Relaxed surfaces of Mg13InSe7Te7 (P1)

Miller indices refer to the conventional cell with roughly a = 11.6 Å, b = 11.6 Å, c = 15.7 Å, alpha = 68.2°, beta = 68.2°, gamma = 60.0°. A slab's termination, or an adsorbate's site, needn't be the most stable one. Unless it was free, the lattice is the bulk crystal's, which may come from another functional.

A (010) slab (4 In, 52 Mg, 28 Se and 28 Te atoms), relaxed in r2SCAN with the first 63 atoms held:
112
Lattice="11.6992 0 0 5.8401 14.6598 0 0 0 33.9015" pbc="T T F"
Mg 7.52 1.855 11.61
Te 8.339 12.212 11.607
Se 5.02 1.09 11.925
Mg 10.084 5.851 12.042
Te 7.565 4.624 12.172
Mg 12.628 9.161 12.496
Se 10.122 8.346 12.591
Mg 15.041 12.966 12.787
Te 12.523 11.896 13.041
Mg 11.702 1.637 13.052
Se 9.195 0.827 13.376
Mg 2.49 5.526 13.432
Te 11.7 4.362 13.706
Mg 4.915 8.836 13.651
Se 14.197 7.961 14.214
Mg 7.506 12.655 14.179
Mg 4.187 1.267 14.431
Te 5.006 11.52 14.427
Se 1.675 0.51 14.77
In 6.708 5.131 14.785
Se 6.808 7.707 15.026
Mg 9.259 8.526 15.039
Te 4.149 4.041 15.124
Mg 11.664 12.349 15.609
Te 9.169 11.207 15.822
Mg 8.351 0.927 15.879
Se 5.832 0.201 16.194
Mg 10.881 4.862 16.29
Te 8.349 3.708 16.559
Mg 13.204 8.177 16.651
Se 10.728 7.347 16.856
Mg 15.898 11.874 17.045
Te 13.327 10.903 17.244
Mg 0.809 0.587 17.28
Se 15.852 14.426 17.584
Mg 3.265 4.561 17.764
Te 12.494 3.301 17.897
In 5.813 7.155 17.913
Se 2.854 6.959 18.422
Mg 8.256 11.553 18.405
Te 5.824 10.278 18.591
Mg 4.978 0.31 18.709
Se 8.32 14.095 18.982
Mg 7.507 4.224 19.209
Te 4.992 3.054 19.318
Mg 10.104 7.512 19.434
Mg 12.507 11.336 19.831
Se 7.824 6.571 20.081
Te 10.009 10.23 20.071
Mg 15.026 14.591 20.098
Se 12.503 13.848 20.419
Mg 11.652 3.84 20.473
Te 9.188 2.638 20.746
Mg 14.123 7.167 20.922
Se 11.679 6.304 21.119
Mg 5.021 10.915 21.145
Te 14.18 9.903 21.483
Mg 7.502 14.206 21.485
Se 16.701 13.44 21.8
Mg 4.226 3.541 21.917
Te 1.706 2.315 22.047
Mg 6.77 6.851 22.371
Se 4.264 6.037 22.466
Te 6.576 14.614 7.223
In 11.622 9.838 7.493
Mg 3.45 0.106 7.633
Te 6.562 5.798 7.751
Se 4.189 2.431 7.939
Mg 6.55 3.144 8.233
Mg 9.005 6.772 8.309
Se 9.126 9.212 8.542
Te 11.268 12.915 8.451
Mg 11.216 2.057 8.826
Mg 13.747 13.921 8.847
Se 8.492 1.701 9.137
Te 10.925 5.026 9.254
Mg 13.179 6.481 9.687
Mg 6.671 13.658 9.857
Se 13.307 8.958 9.973
Mg 3.958 9.801 10.147
Te 15.772 12.531 10.061
Mg 3.401 2.37 10.361
Mg 5.942 6.194 10.432
Se 1.014 1.424 10.78
Te 3.444 5.1 10.886
Mg 8.442 9.51 10.957
Se 5.897 8.643 11.205
Mg 10.852 13.235 11.261
Mg 9.316 10.542 22.795
Te 6.716 9.558 22.882
Mg 11.775 13.94 22.973
Se 9.245 13.164 23.081
Mg 8.583 3.095 23.345
Te 5.872 2.164 23.741
Mg 10.952 6.65 23.669
Se 8.439 5.605 23.905
Mg 13.274 10.305 24.232
Mg 15.73 13.674 24.311
Se 13.345 12.852 24.536
Te 10.761 9.203 24.623
In 12.384 2.753 24.755
Mg 3.239 6.306 24.989
Se 12.558 5.288 25.135
Te 9.876 1.703 25.248
Mg 6.562 4.693 25.192
Mg 5.314 10.215 25.151
Mg 7.826 13.593 25.164
Se 5.715 12.549 25.876
Mg 4.229 2.716 25.959
Te 14.883 8.861 25.983
Te 2.151 1.235 26.661
Se 4.727 5.013 26.721

A (010) slab (4 In, 52 Mg, 28 Se and 28 Te atoms), relaxed in r2SCAN with the first 63 atoms held:
112
Lattice="11.6992 0 0 5.8401 14.6598 0 0 0 33.9103" pbc="T T F"
Te 7.565 4.624 11.453
Mg 12.628 9.161 11.776
Se 10.122 8.346 11.871
Mg 15.041 12.966 12.068
Mg 11.702 1.637 12.333
Te 12.523 11.896 12.322
Se 9.195 0.827 12.657
Mg 2.49 5.526 12.712
Mg 4.915 8.836 12.932
Te 11.7 4.362 12.987
Se 14.197 7.961 13.495
Mg 7.506 12.655 13.46
Mg 4.187 1.267 13.712
Te 5.006 11.52 13.708
Se 1.675 0.51 14.051
In 6.708 5.131 14.066
Se 6.808 7.707 14.307
Mg 9.259 8.526 14.32
Te 4.149 4.041 14.405
Mg 11.664 12.349 14.89
Te 9.169 11.207 15.103
Mg 8.351 0.927 15.159
Se 5.832 0.201 15.475
Mg 10.881 4.862 15.571
Te 8.349 3.708 15.84
Mg 13.204 8.177 15.932
Se 10.728 7.347 16.137
Mg 15.898 11.874 16.326
Te 13.327 10.903 16.525
Mg 0.809 0.587 16.561
Se 15.852 14.426 16.865
Mg 3.265 4.561 17.045
Te 12.494 3.301 17.178
In 5.813 7.155 17.193
Se 2.854 6.959 17.703
Mg 8.256 11.553 17.686
Te 5.824 10.278 17.872
Mg 4.978 0.31 17.99
Se 8.32 14.095 18.263
Mg 7.507 4.224 18.49
Te 4.992 3.054 18.598
Mg 10.104 7.512 18.715
Mg 12.507 11.336 19.112
Se 7.824 6.571 19.362
Te 10.009 10.23 19.352
Mg 15.026 14.591 19.379
Se 12.503 13.848 19.699
Mg 11.652 3.84 19.754
Te 9.188 2.638 20.027
Mg 14.123 7.167 20.203
Se 11.679 6.304 20.4
Mg 5.021 10.915 20.426
Te 14.18 9.903 20.763
Mg 7.502 14.206 20.766
Se 16.701 13.44 21.081
Mg 4.226 3.541 21.198
Te 1.706 2.315 21.328
Se 4.264 6.037 21.747
Mg 6.77 6.851 21.652
Mg 9.183 10.657 21.943
Te 6.665 9.587 22.197
Mg 11.683 13.987 22.208
Se 9.177 13.178 22.532
In 11.616 10.069 6.795
Te 6.298 5.775 6.955
Mg 8.54 7.053 7.385
Te 11.33 13.055 7.71
Se 9.059 9.419 7.802
Mg 13.743 14.023 8.181
Se 8.274 1.788 8.541
Te 10.725 5.45 8.505
Mg 10.503 2.755 8.882
Mg 13.165 6.552 8.946
Se 13.376 8.993 9.287
Mg 4.066 9.705 9.345
Te 15.791 12.476 9.255
Mg 5.95 6.08 9.571
Mg 6.533 13.564 9.59
Se 0.823 1.434 9.826
Te 3.373 5.008 10.095
Mg 3.223 2.311 10.165
Mg 8.398 9.435 10.213
Mg 10.927 13.155 10.4
Se 5.899 8.525 10.531
Te 8.379 12.164 10.873
Mg 7.51 1.886 10.972
Se 5.044 1.002 11.273
Mg 10.071 5.863 11.293
Mg 8.445 3.14 22.715
Te 5.893 2.03 22.827
Mg 10.902 6.466 22.928
Se 8.429 5.674 23.261
Mg 13.65 10.22 23.412
Mg 15.976 13.725 23.649
Te 10.878 9.315 23.741
Se 13.392 12.811 23.708
In 12.475 2.754 24.066
Mg 3.306 6.283 24.285
Se 12.585 5.322 24.415
Te 9.934 1.724 24.501
Mg 5.658 9.955 24.942
Mg 11.413 11.944 24.923
Mg 8.084 13.406 25.037
Mg 4.555 2.757 25.107
Se 5.762 12.472 25.198
Te 14.867 8.843 25.323
Mg 7.032 6.217 25.352
Te 2.36 1.415 25.917
Se 4.906 5.054 25.868
Mg 9.234 9.881 26.002
Se 9.749 12.238 26.646
Te 7.183 8.464 26.821

A (111) slab (4 In, 52 Mg, 28 Se and 28 Te atoms), relaxed in r2SCAN with the first 62 atoms held:
112
Lattice="11.7121 0 0 5.8118 14.6711 0 0 0 33.5463" pbc="T T F"
Mg 11.663 3.878 11.557
Se 6.649 8.506 11.723
Mg 9.184 7.769 12.025
Se 7.867 1.11 12.091
Te 15.866 12.122 12.078
Mg 6.651 11.022 12.311
Mg 10.149 0.169 12.712
Te 5.014 4.64 12.772
Mg 7.58 3.457 12.965
Se 14.175 8.253 13.149
Mg 4.958 7.419 13.442
Te 11.681 12.074 13.551
Se 2.878 0.765 13.74
Mg 14.111 10.794 13.736
Te 12.413 4.407 14.21
In 5.919 0.508 14.304
In 3.233 3.238 14.419
Se 10.01 7.928 14.537
Mg 12.508 7.154 14.865
Te 7.49 11.475 14.89
Mg 10.057 10.475 15.093
Se 10.753 0.327 15.292
Mg 7.314 14.187 15.536
Te 8.323 3.981 15.581
Mg 10.802 2.816 15.866
Se 5.832 7.484 15.93
Mg 8.357 6.714 16.233
Te 15.044 11.098 16.313
Mg 5.838 9.994 16.519
Te 4.189 3.629 17.027
Mg 15.071 13.778 17.09
Se 12.668 14.591 17.107
Mg 6.743 2.436 17.26
Se 13.362 7.176 17.366
Mg 4.162 6.417 17.675
Te 10.846 10.786 17.716
Se 8.344 14.372 17.935
Mg 13.359 9.693 17.968
Te 11.69 3.309 18.429
Mg 10.797 13.484 18.44
Mg 2.468 2.149 18.659
Se 9.178 6.84 18.749
Mg 11.675 6.037 19.069
Te 6.67 10.448 19.095
Mg 9.176 9.349 19.348
Se 15.972 13.996 19.538
Mg 6.768 13.182 19.656
Te 7.511 3.048 19.857
Mg 9.984 1.83 20.02
Se 4.999 6.584 20.183
Mg 7.499 5.758 20.49
Te 14.195 10.145 20.547
Mg 5.024 9.106 20.851
Se 11.668 13.719 20.882
Mg 14.115 12.895 21.044
Te 3.324 2.727 21.219
Mg 5.811 1.539 21.414
Se 12.509 6.167 21.58
Mg 3.332 5.43 21.882
Te 10.014 9.783 21.935
Se 7.827 13.442 21.948
Mg 12.511 8.683 22.168
Te 9.772 6.093 6.815
Se 12.29 2.284 6.933
Mg 11.87 4.664 7.509
Te 16.521 13.042 7.515
Se 7.429 9.392 7.677
Te 5.714 5.584 8.217
Mg 9.567 8.338 8.342
Mg 6.976 11.717 8.325
Mg 10.678 0.934 8.416
Mg 8.231 4.652 8.667
Te 12.37 12.639 8.842
Se 8.424 2.058 8.938
Mg 1.91 2.425 8.968
Se 15.048 9.137 9.056
Mg 5.709 8.212 9.182
Mg 14.935 11.662 9.33
Mg 6.557 0.523 9.673
Te 13.403 5.208 9.84
Se 4.159 1.668 9.859
Mg 4.392 4.246 10.079
Se 10.931 8.865 10.481
Mg 13.446 8.09 10.611
Te 8.374 12.369 10.624
Mg 11.003 11.456 10.839
Se 11.849 1.363 10.93
Mg 2.5 0.318 11.262
Te 9.177 5.07 11.356
Mg 10.084 12.491 22.545
Te 10.831 2.179 22.629
Mg 1.677 1.141 22.869
Se 8.388 5.949 22.9
Mg 10.829 4.888 23.186
Te 5.911 9.61 23.41
Se 14.982 13.082 23.451
Mg 8.397 8.426 23.833
Mg 6.544 4.614 23.983
Te 6.798 1.941 24.067
Se 4.172 5.575 24.348
In 6.11 12.626 24.382
Mg 4.028 8.111 24.538
Mg 13.082 11.929 24.524
Te 13.277 9.156 24.919
Se 10.761 12.671 24.993
Mg 4.742 0.479 25.086
In 9.624 0.796 25.119
Mg 2.192 4.095 25.216
Te 2.277 1.431 25.605
Se 11.665 5.082 25.587
Mg 11.247 7.506 25.918
Te 8.874 8.5 26.497

A (111) slab (4 In, 52 Mg, 28 Se and 28 Te atoms), relaxed in r2SCAN with the first 62 atoms held:
112
Lattice="11.7121 0 0 5.8118 14.6711 0 0 0 33.5463" pbc="T T F"
Mg 11.663 3.878 11.557
Se 6.649 8.506 11.723
Mg 9.184 7.769 12.025
Se 7.867 1.11 12.091
Te 15.866 12.122 12.078
Mg 6.651 11.022 12.311
Mg 10.149 0.169 12.712
Te 5.014 4.64 12.772
Mg 7.58 3.457 12.965
Se 14.175 8.253 13.149
Mg 4.958 7.419 13.442
Te 11.681 12.074 13.551
Se 2.878 0.765 13.74
Mg 14.111 10.794 13.736
Te 12.413 4.407 14.21
In 5.919 0.508 14.304
In 3.233 3.238 14.419
Se 10.01 7.928 14.537
Mg 12.508 7.154 14.865
Te 7.49 11.475 14.89
Mg 10.057 10.475 15.093
Se 10.753 0.327 15.292
Mg 7.314 14.187 15.536
Te 8.323 3.981 15.581
Mg 10.802 2.816 15.866
Se 5.832 7.484 15.93
Mg 8.357 6.714 16.233
Te 15.044 11.098 16.313
Mg 5.838 9.994 16.519
Te 4.189 3.629 17.027
Mg 15.071 13.778 17.09
Se 12.668 14.591 17.107
Mg 6.743 2.436 17.26
Se 13.362 7.176 17.366
Mg 4.162 6.417 17.675
Te 10.846 10.786 17.716
Se 8.344 14.372 17.935
Mg 13.359 9.693 17.968
Te 11.69 3.309 18.429
Mg 10.797 13.484 18.44
Mg 2.468 2.149 18.659
Se 9.178 6.84 18.749
Mg 11.675 6.037 19.069
Te 6.67 10.448 19.095
Mg 9.176 9.349 19.348
Se 15.972 13.996 19.538
Mg 6.768 13.182 19.656
Te 7.511 3.048 19.857
Mg 9.984 1.83 20.02
Se 4.999 6.584 20.183
Mg 7.499 5.758 20.49
Te 14.195 10.145 20.547
Mg 5.024 9.106 20.851
Se 11.668 13.719 20.882
Mg 14.115 12.895 21.044
Te 3.324 2.727 21.219
Mg 5.811 1.539 21.414
Se 12.509 6.167 21.58
Mg 3.332 5.43 21.882
Te 10.014 9.783 21.935
Se 7.827 13.442 21.948
Mg 12.511 8.683 22.168
Te 9.799 6.16 6.784
Se 12.323 2.33 6.892
Mg 11.875 4.699 7.494
Te 16.527 13.083 7.56
Se 7.422 9.425 7.677
Te 5.71 5.639 8.237
Mg 10.644 1.034 8.345
Mg 9.565 8.37 8.342
Mg 6.994 11.746 8.344
Se 8.366 2.113 8.626
Mg 8.245 4.676 8.594
Mg 1.91 2.439 8.949
Te 12.373 12.709 8.863
Se 15.036 9.165 9.076
Mg 5.707 8.256 9.192
Mg 14.915 11.686 9.348
Mg 6.634 0.62 9.682
Se 4.159 1.686 9.842
Te 13.398 5.226 9.841
Mg 4.388 4.256 10.076
Se 10.923 8.891 10.485
Mg 13.427 8.087 10.616
Te 8.377 12.397 10.642
Mg 11.012 11.483 10.845
Se 11.826 1.377 10.892
Mg 2.489 0.36 11.258
Te 9.168 5.067 11.321
Mg 10.087 12.492 22.542
Te 10.841 2.186 22.628
Mg 1.688 1.14 22.871
Se 8.39 5.952 22.9
Mg 10.83 4.897 23.189
Te 5.912 9.611 23.412
Se 14.981 13.071 23.455
Mg 8.4 8.429 23.836
Mg 6.548 4.621 23.986
Te 6.795 1.944 24.074
Se 4.174 5.576 24.349
In 6.122 12.624 24.377
Mg 4.029 8.112 24.54
Mg 13.075 11.92 24.528
Te 13.275 9.15 24.922
Se 10.758 12.671 24.995
Mg 4.742 0.477 25.092
In 9.612 0.791 25.071
Mg 2.194 4.097 25.217
Te 2.279 1.433 25.608
Se 11.667 5.082 25.59
Mg 11.242 7.504 25.924
Te 8.868 8.494 26.501

A (100) slab (4 In, 52 Mg, 28 Se and 28 Te atoms), relaxed in r2SCAN with the first 63 atoms held:
112
Lattice="11.7035 0 0 5.8169 14.6766 0 0 0 33.8482" pbc="T T F"
Te 9.196 2.476 11.594
Mg 9.991 12.79 11.624
Se 12.489 13.618 11.93
Mg 7.5 8.858 12.108
Te 9.969 10.083 12.267
Mg 4.912 5.576 12.5
Se 7.411 6.35 12.578
Mg 2.497 1.71 12.774
Te 4.998 2.829 12.998
Mg 5.814 13.076 13.072
Se 8.32 13.875 13.381
Mg 15.027 9.208 13.552
Mg 12.572 5.84 13.672
Te 5.828 10.348 13.714
Mg 10.022 2.041 14.172
Se 3.312 6.735 14.195
Te 12.534 3.145 14.407
Mg 13.332 13.408 14.445
Mg 10.842 9.465 14.829
Se 15.837 14.208 14.769
Mg 8.31 6.154 15.031
Se 10.718 6.954 15.015
Te 13.312 10.681 15.125
Mg 5.839 2.351 15.576
Te 8.334 3.471 15.804
Mg 9.139 13.798 15.895
Se 11.659 14.521 16.183
Mg 6.609 9.869 16.32
Te 9.158 11.004 16.507
Mg 4.322 6.522 16.621
Se 6.792 7.367 16.818
Mg 1.614 2.838 17.03
Te 4.19 3.8 17.225
Mg 16.679 14.139 17.28
Se 1.658 0.29 17.59
Mg 14.244 10.146 17.684
In 11.727 7.54 17.789
Te 4.99 11.431 17.922
Mg 9.258 3.16 18.381
Se 14.675 7.758 18.376
Te 11.688 4.441 18.565
Mg 12.506 14.466 18.683
Se 9.186 0.622 18.976
In 9.934 10.63 19.173
Te 12.53 11.677 19.332
Mg 7.351 7.237 19.386
Mg 5.022 3.406 19.814
Te 7.522 4.525 20.041
Se 9.678 8.198 20.025
Mg 2.489 0.194 20.087
Se 5.018 0.888 20.411
Mg 5.752 10.912 20.518
Te 8.256 12.143 20.821
Mg 3.378 7.567 20.886
Mg 12.493 3.818 21.122
Se 5.824 8.433 21.099
Mg 10.013 0.47 21.484
Te 3.332 4.832 21.454
Se 0.807 1.298 21.79
Mg 13.339 11.215 21.968
Te 15.808 12.439 22.127
Mg 10.751 7.933 22.36
Se 13.25 8.706 22.439
Te 10.371 1.177 7.023
Mg 7.955 0.255 7.562
In 5.787 5.06 7.887
Te 11.124 8.873 7.851
Se 13.396 12.499 7.942
Mg 11.149 11.53 8.265
Mg 8.671 7.9 8.391
In 3.698 8.285 8.39
Te 5.972 1.963 8.534
Se 8.448 5.437 8.513
Mg 3.602 0.789 8.908
Se 9.144 12.953 9.157
Te 6.567 9.307 9.426
Mg 6.766 11.989 9.522
Mg 10.736 1.096 9.682
Te 1.615 2.139 10.133
Se 4.094 5.862 10.091
Mg 13.537 4.867 10.192
Mg 14.187 12.336 10.357
Mg 11.718 8.611 10.571
Se 16.655 13.318 10.656
Mg 9.097 5.179 10.944
Te 14.25 9.629 10.928
Mg 6.667 1.456 11.247
Se 11.609 6.094 11.259
Mg 8.195 4.148 22.752
Te 10.777 5.219 22.824
Mg 5.771 0.751 22.958
Se 8.284 1.557 23.079
Mg 8.889 11.711 23.442
Mg 6.522 8.112 23.69
Te 11.639 12.566 23.747
Se 9.055 9.157 23.85
Mg 4.269 4.378 24.163
Mg 1.789 1.008 24.333
Se 4.181 1.87 24.488
Te 6.764 5.529 24.589
Mg 5.113 12.037 24.881
Mg 14.272 8.49 24.968
Se 4.888 9.517 24.984
Mg 12.171 4.496 25.078
Mg 9.674 1.068 25.194
Mg 10.878 10.103 25.227
Te 7.626 13.067 25.334
Se 11.785 2.194 25.836
Te 2.632 5.872 25.858
Mg 13.32 12.025 25.978
Se 12.747 9.71 26.698
Te 15.325 13.536 26.747

A (001) slab (4 In, 52 Mg, 28 Se and 28 Te atoms), relaxed in r2SCAN with the first 40 atoms held:
112
Lattice="11.6992 0 0 -0.0173 20.2835 0 0 0 28.6334" pbc="T T F"
Mg 10.856 2.451 13.183
Mg -0.001 6.793 13.158
Mg 4.157 8.256 13.187
Mg 8.321 9.682 13.2
Mg 4.997 12.593 13.183
Mg 5.84 16.935 13.158
Mg 9.998 18.397 13.187
Mg 2.463 19.823 13.2
Mg 6.642 1.076 13.294
Mg 3.407 3.89 13.297
Mg 7.464 5.287 13.294
Mg 0.783 11.218 13.294
Mg 9.248 14.031 13.297
Mg 1.606 15.428 13.294
Te 9.182 0.517 14.203
Te 1.654 1.966 14.205
Te 10.035 4.872 14.195
Te 2.494 6.326 14.222
Te 6.657 7.755 14.235
Te 10.839 9.191 14.184
Te 3.324 10.659 14.203
Te 7.495 12.108 14.205
Te 4.177 15.014 14.195
Te 8.335 16.468 14.222
Te 0.798 17.897 14.235
Te 4.98 19.333 14.184
Te 5.839 3.418 14.496
Te 11.679 13.56 14.496
Mg 9.239 0.44 16.994
Mg 1.558 1.967 16.997
Mg 10.158 4.829 16.984
Mg 2.404 6.478 17.01
Mg 6.748 7.9 17.025
Mg 10.734 9.099 16.972
Mg 3.381 10.582 16.994
Mg 7.399 12.109 16.997
Mg 4.299 14.971 16.984
Mg 8.245 16.62 17.01
Mg 0.889 18.042 17.025
Mg 4.876 19.241 16.972
Te 5.84 3.298 7.807
Te 6.886 7.906 7.811
Te 4.024 15.055 7.935
Mg 5.641 5.791 9.203
Mg 7.841 3.021 9.718
Mg 4.39 1.893 9.761
Mg 8.829 7.437 9.772
Mg 5.97 9.697 9.779
Mg 2.813 13.333 9.824
Mg 6.076 14.491 9.755
Mg 3.388 17.117 9.793
Mg 0.196 0.146 10.388
Se 2.634 19.786 10.446
Se 10.752 2.441 10.5
Mg 0.756 4.418 10.479
Se 11.556 6.873 10.489
Mg 1.639 8.777 10.472
Mg 10.118 11.789 10.503
Mg 10.741 15.947 10.526
Se 10.093 18.456 10.542
Se 4.059 8.11 10.6
Se 0.937 11.309 10.576
Se 5.082 12.252 10.596
Se 9.012 14.108 10.596
Se 5.938 16.997 10.618
Mg 7.557 18.905 10.573
Se 3.211 3.971 10.726
Se 8.497 9.88 10.678
Se 1.492 15.493 10.744
Se 6.675 0.932 10.757
Se 7.706 5.328 10.796
In 5.829 3.439 17.609
Se 9.162 7.131 17.632
Se 0.934 4.427 17.688
Se 4.888 6.201 17.74
Se 1.544 8.797 17.728
In 0.093 13.514 17.747
Se 6.763 14.599 17.706
Se 3.305 17.296 17.654
Se 11.658 0.027 17.772
Se 3.754 1.035 17.811
Se 5.811 10.178 17.766
Se 2.922 12.981 17.836
Se 8.901 2.823 17.853
Se 9.58 11.144 17.873
Se 7.517 18.967 17.907
Se 10.679 16.519 17.988
Mg 10.185 18.752 19.138
Mg 4.544 1.89 20.047
Mg 7.744 3.033 20.095
Mg 9.338 6.777 20.125
Mg 10.347 12.044 20.105
Mg 1.14 4.869 20.185
Mg 5.216 10.4 20.244
Mg 3.408 16.939 20.183
In 4.895 6.018 20.412
Mg 1.518 8.794 20.365
Mg 6.559 14.581 20.351
Mg 2.595 13.022 20.487
Mg 7.28 18.881 20.654
In 10.69 15.976 20.829
Te 3.32 3.907 21.433
Te 7.424 5.418 21.449
Te 0.786 11.178 21.448
Te 11.599 6.819 21.526
Te 8.998 13.947 21.518
Te 1.602 15.483 21.537
Te 5.676 16.92 21.543
Te 6.62 1.079 21.57
Te 4.032 8.346 21.579
Te 5.076 12.652 21.635
Te 9.88 18.509 21.752
